Relaxed structures: Pm-3m NdZn(110) on Fm-3m TiC(100)

3 cells of NdZn(110) on 6 of TiC(100), with [1-11] along [011]; the film is strained by +2.6% and −3.3% in the plane and +0.2% along its normal. The learned potential PET-MAD placed the film on the substrate, for up to three pairs of terminations. DFT then relaxed up to 6 Å on each side of the interface, with the rest of the substrate held and the rest of the film rigid, and the same atoms of each slab alone.

The interface (36 C, 15 Nd, 36 Ti and 15 Zn atoms), relaxed in r2SCAN+rVV10:
102
Lattice="6.1178 0 0 0 9.1767 0 0 0 38.4" pbc="T T F"
C 3.058 0 7.149
C 6.117 0 7.149
C 3.058 3.059 7.149
C 6.117 3.059 7.149
C 3.058 6.118 7.149
C 6.117 6.118 7.149
Ti 1.528 1.53 7.25
Ti 4.587 1.53 7.25
Ti 1.528 4.589 7.25
Ti 4.587 4.589 7.25
Ti 1.528 7.648 7.25
Ti 4.587 7.648 7.25
Ti 3.058 0.002 9.339
Ti 6.117 0.002 9.339
C 1.528 1.529 9.322
C 4.587 1.529 9.322
Ti 3.058 3.061 9.339
Ti 6.117 3.061 9.339
C 1.528 4.588 9.322
C 4.587 4.588 9.322
Ti 3.058 6.12 9.339
Ti 6.117 6.12 9.339
C 1.528 7.647 9.322
C 4.587 7.647 9.322
C 0 -0.001 11.475
C 3.059 -0.001 11.475
Ti 1.528 1.532 11.483
Ti 4.587 1.532 11.483
C 0 3.058 11.475
C 3.059 3.058 11.475
Ti 1.528 4.591 11.483
Ti 4.587 4.591 11.483
C 0 6.117 11.475
C 3.059 6.117 11.475
Ti 1.528 7.65 11.483
Ti 4.587 7.65 11.483
Ti 3.055 0 13.633
C 4.585 1.531 13.65
Ti 3.058 3.059 13.631
Ti 6.115 3.06 13.631
C 4.587 4.588 13.649
Ti 3.059 6.12 13.636
Ti 6.117 6.119 13.632
C 1.527 7.648 13.65
Ti 6.114 9.176 13.635
C 1.528 1.528 13.652
C 1.527 4.59 13.653
C 4.586 7.648 13.651
C 6.11 0.002 15.829
Ti 1.518 1.529 15.772
Ti 4.583 1.528 15.77
C 3.055 3.062 15.817
C 6.116 3.056 15.816
Ti 1.534 4.588 15.771
Ti 4.586 4.59 15.77
C 0.001 6.119 15.819
C 3.058 6.116 15.829
Ti 1.526 7.647 15.772
Ti 4.584 7.647 15.78
C 3.051 9.175 15.819
Ti 6.098 0.007 17.895
Ti 3.061 3.059 17.865
Ti 6.109 3.059 17.864
Ti 0.006 6.123 17.863
Ti 3.068 6.109 17.897
Ti 3.043 9.172 17.866
C 1.529 1.522 18.025
C 4.567 1.532 18.033
C 1.52 4.596 18.038
C 4.6 4.585 18.03
C 1.524 7.647 18.034
C 4.582 7.646 17.997
Zn 4.58 7.648 20.046
Zn 1.089 1.731 20.055
Zn 1.968 4.359 20.078
Nd 5.037 4.631 20.548
Nd 1.524 7.648 20.537
Nd 4.138 1.49 20.56
Nd 1.47 2.99 22.833
Nd 3.453 6.101 22.964
Nd 5.553 8.994 22.953
Zn 2.515 0.033 23.129
Zn 0.417 5.992 23.114
Zn 4.535 3.035 23.216
Zn 0.467 1.491 25.591
Nd 3.526 1.491 25.591
Zn 2.506 4.55 25.591
Nd 5.565 4.55 25.591
Nd 1.487 7.609 25.591
Zn 4.546 7.609 25.591
Nd 1.49 3.012 28.153
Nd 3.529 6.071 28.153
Nd 5.569 9.13 28.153
Zn 4.549 3.019 28.536
Zn 0.47 6.078 28.536
Zn 2.509 9.137 28.536
Zn 0.492 1.477 30.689
Zn 2.531 4.536 30.689
Zn 4.57 7.595 30.689
Nd 3.549 1.479 31.061
Nd 5.589 4.538 31.061
Nd 1.51 7.597 31.061

The strained slab of Pm-3m NdZn(110) alone (15 Nd and 15 Zn atoms), relaxed in r2SCAN+rVV10:
30
Lattice="6.1178 0 0 0 9.1767 0 0 0 24" pbc="T T F"
Nd 3.482 1.496 6.808
Nd 5.521 4.555 6.808
Nd 1.443 7.614 6.808
Zn 0.424 1.495 7.014
Zn 2.463 4.554 7.014
Zn 4.502 7.613 7.014
Zn 4.497 3.03 9.265
Zn 0.418 6.088 9.265
Zn 2.457 9.147 9.265
Nd 1.438 3.029 9.473
Nd 3.477 6.088 9.473
Nd 5.516 9.147 9.473
Zn 0.416 1.502 11.987
Nd 3.475 1.502 11.987
Zn 2.455 4.561 11.987
Nd 5.514 4.561 11.987
Nd 1.436 7.62 11.987
Zn 4.495 7.62 11.987
Nd 1.439 3.023 14.549
Nd 3.479 6.082 14.549
Nd 5.518 9.14 14.549
Zn 4.498 3.03 14.933
Zn 0.419 6.089 14.933
Zn 2.458 9.148 14.933
Zn 0.441 1.488 17.086
Zn 2.48 4.547 17.086
Zn 4.519 7.606 17.086
Nd 3.498 1.49 17.457
Nd 5.538 4.549 17.457
Nd 1.459 7.608 17.457
